Relaxed surfaces of MoZr4 (I4/m)

Miller indices refer to the conventional cell with roughly a = 7.9 Å, c = 3.4 Å. A slab's termination, or an adsorbate's site, needn't be the most stable one. Unless it was free, the lattice is the bulk crystal's, which may come from another functional.

A (110) slab (3 Mo and 12 Zr atoms), relaxed in r2SCAN:
15
Lattice="3.4202 0 0 1.7101 5.6086 0 0 0 30.2663" pbc="T T F"
Zr 3.42 0.958 7.618
Zr 1.71 3.499 8.486
Mo 1.71 0.077 9.465
Zr 3.42 2.111 10.571
Zr 1.71 4.607 11.53
Zr 1.71 1.038 13.148
Zr 3.42 3.573 14.058
Mo 0 0 15.133
Zr 1.71 2.035 16.208
Zr 3.42 4.571 17.118
Zr 3.42 1.002 18.737
Zr 1.71 3.497 19.695
Mo 3.42 5.531 20.801
Zr 3.42 2.11 21.78
Zr 1.71 4.65 22.648

A (310) slab (6 Mo and 24 Zr atoms), relaxed in r2SCAN:
30
Lattice="3.4202 0 0 1.7101 12.5411 0 0 0 28.005" pbc="T T F"
Zr 3.42 2.898 7.729
Zr 3.42 7.042 7.769
Zr 1.71 9.697 7.821
Zr 3.42 12.497 7.938
Mo 1.71 4.968 8.156
Mo 1.71 12.522 10.048
Zr 1.71 2.264 10.154
Zr 3.42 10.271 10.204
Zr 3.42 4.933 10.262
Zr 1.71 7.574 10.349
Zr 1.71 -0.001 12.453
Zr 1.71 5.365 12.799
Mo 3.42 7.633 12.763
Zr 3.42 2.527 12.914
Zr 1.71 9.828 12.859
Zr 3.42 0.205 15.146
Zr 1.71 7.506 15.091
Mo 1.71 2.4 15.242
Zr 3.42 4.668 15.206
Zr 3.42 10.034 15.552
Zr 3.42 2.459 17.656
Zr 1.71 5.1 17.742
Zr 3.42 12.303 17.801
Zr 3.42 7.769 17.85
Mo 1.71 10.052 17.957
Mo 3.42 5.065 19.849
Zr 3.42 10.077 20.067
Zr 3.42 0.336 20.184
Zr 1.71 2.991 20.236
Zr 1.71 7.134 20.276

A (120) slab (12 Mo and 48 Zr atoms), relaxed in r2SCAN:
60
Lattice="3.4202 0 0 0 35.4716 0 0 0 25.6415" pbc="T T F"
Zr 0 3.727 7.724
Zr 0 6.921 7.726
Zr 0 21.418 7.754
Zr 0 24.586 7.757
Mo 0 0.047 8.187
Zr 1.71 33.674 8.999
Mo 1.71 5.377 9.16
Mo 1.71 23.013 9.198
Zr 1.71 1.673 9.314
Zr 1.71 9.06 9.397
Zr 1.71 15.978 9.391
Zr 1.71 19.367 9.399
Zr 1.71 26.711 9.37
Zr 1.71 29.955 9.44
Zr 1.71 12.333 9.505
Zr 0 3.778 10.904
Zr 0 6.997 10.89
Zr 0 21.415 10.903
Zr 0 24.684 10.926
Mo 0 28.435 10.944
Mo 0 10.749 10.977
Zr 0 32.017 11.108
Zr 0 14.316 11.228
Zr 0 35.277 11.171
Zr 0 17.56 11.325
Zr 1.71 9 12.582
Zr 1.71 26.728 12.557
Zr 1.71 12.202 12.716
Zr 1.71 29.944 12.653
Mo 1.71 33.686 12.773
Zr 1.71 1.987 12.925
Mo 1.71 15.974 12.869
Zr 1.71 19.716 12.989
Zr 1.71 5.189 13.06
Zr 1.71 22.932 13.084
Zr 0 32.1 14.316
Zr 0 35.344 14.413
Zr 0 14.383 14.471
Zr 0 17.643 14.534
Mo 0 3.44 14.664
Zr 0 10.411 14.738
Mo 0 21.225 14.698
Zr 0 24.976 14.715
Zr 0 28.245 14.739
Zr 0 7.191 14.751
Zr 1.71 1.855 16.136
Zr 1.71 5.128 16.245
Zr 1.71 19.706 16.201
Zr 1.71 30.294 16.243
Zr 1.71 12.516 16.328
Zr 1.71 22.949 16.271
Zr 1.71 33.682 16.25
Mo 1.71 26.648 16.444
Mo 1.71 8.812 16.482
Zr 1.71 15.986 16.643
Mo 0 14.142 17.454
Zr 0 7.268 17.915
Zr 0 10.461 17.917
Zr 0 25.074 17.884
Zr 0 28.242 17.888

A (130) slab (12 Mo and 48 Zr atoms), relaxed in r2SCAN:
60
Lattice="3.4202 0 0 0 25.0822 0 0 0 30.0493" pbc="T T F"
Zr 1.71 16.282 8.237
Mo 0 25.021 8.209
Zr 0 3.774 8.276
Zr 0 6.969 8.698
Zr 1.71 19.436 8.711
Zr 1.71 23.091 8.795
Zr 0 10.533 9.021
Zr 1.71 1.427 9.495
Zr 0 13.926 9.472
Mo 1.71 5.135 9.924
Mo 0 17.588 9.906
Zr 1.71 8.656 10.674
Zr 0 21.176 10.673
Zr 1.71 11.885 11.129
Zr 0 24.421 11.143
Zr 1.71 15.687 11.321
Zr 0 3.239 11.407
Zr 0 6.38 11.876
Zr 1.71 18.902 11.869
Mo 0 10.087 12.494
Mo 1.71 22.603 12.515
Zr 0 13.719 13.12
Zr 1.71 1.18 13.176
Zr 1.71 4.342 13.741
Zr 0 16.88 13.701
Zr 1.71 8.228 13.848
Zr 0 20.77 13.83
Zr 1.71 11.379 14.337
Zr 0 23.925 14.368
Mo 1.71 15.062 14.999
Mo 0 2.496 15.05
Zr 0 6.179 15.712
Zr 1.71 18.715 15.681
Zr 0 9.33 16.202
Zr 1.71 21.87 16.22
Zr 1.71 0.678 16.348
Zr 0 13.216 16.309
Zr 1.71 3.839 16.929
Zr 0 16.377 16.873
Mo 0 20.037 17.535
Mo 1.71 7.471 17.556
Zr 1.71 11.178 18.173
Zr 0 23.738 18.18
Zr 1.71 14.319 18.643
Zr 0 1.871 18.729
Zr 0 5.673 18.92
Zr 1.71 18.219 18.907
Zr 0 8.901 19.376
Zr 1.71 21.464 19.376
Mo 0 12.423 20.125
Mo 1.71 25.052 20.143
Zr 1.71 3.632 20.577
Zr 0 16.131 20.554
Zr 1.71 7.025 21.028
Zr 0 19.549 21.255
Zr 0 23.204 21.339
Zr 1.71 10.588 21.351
Zr 0 1.275 21.812
Zr 1.71 13.783 21.773
Mo 1.71 17.619 21.841
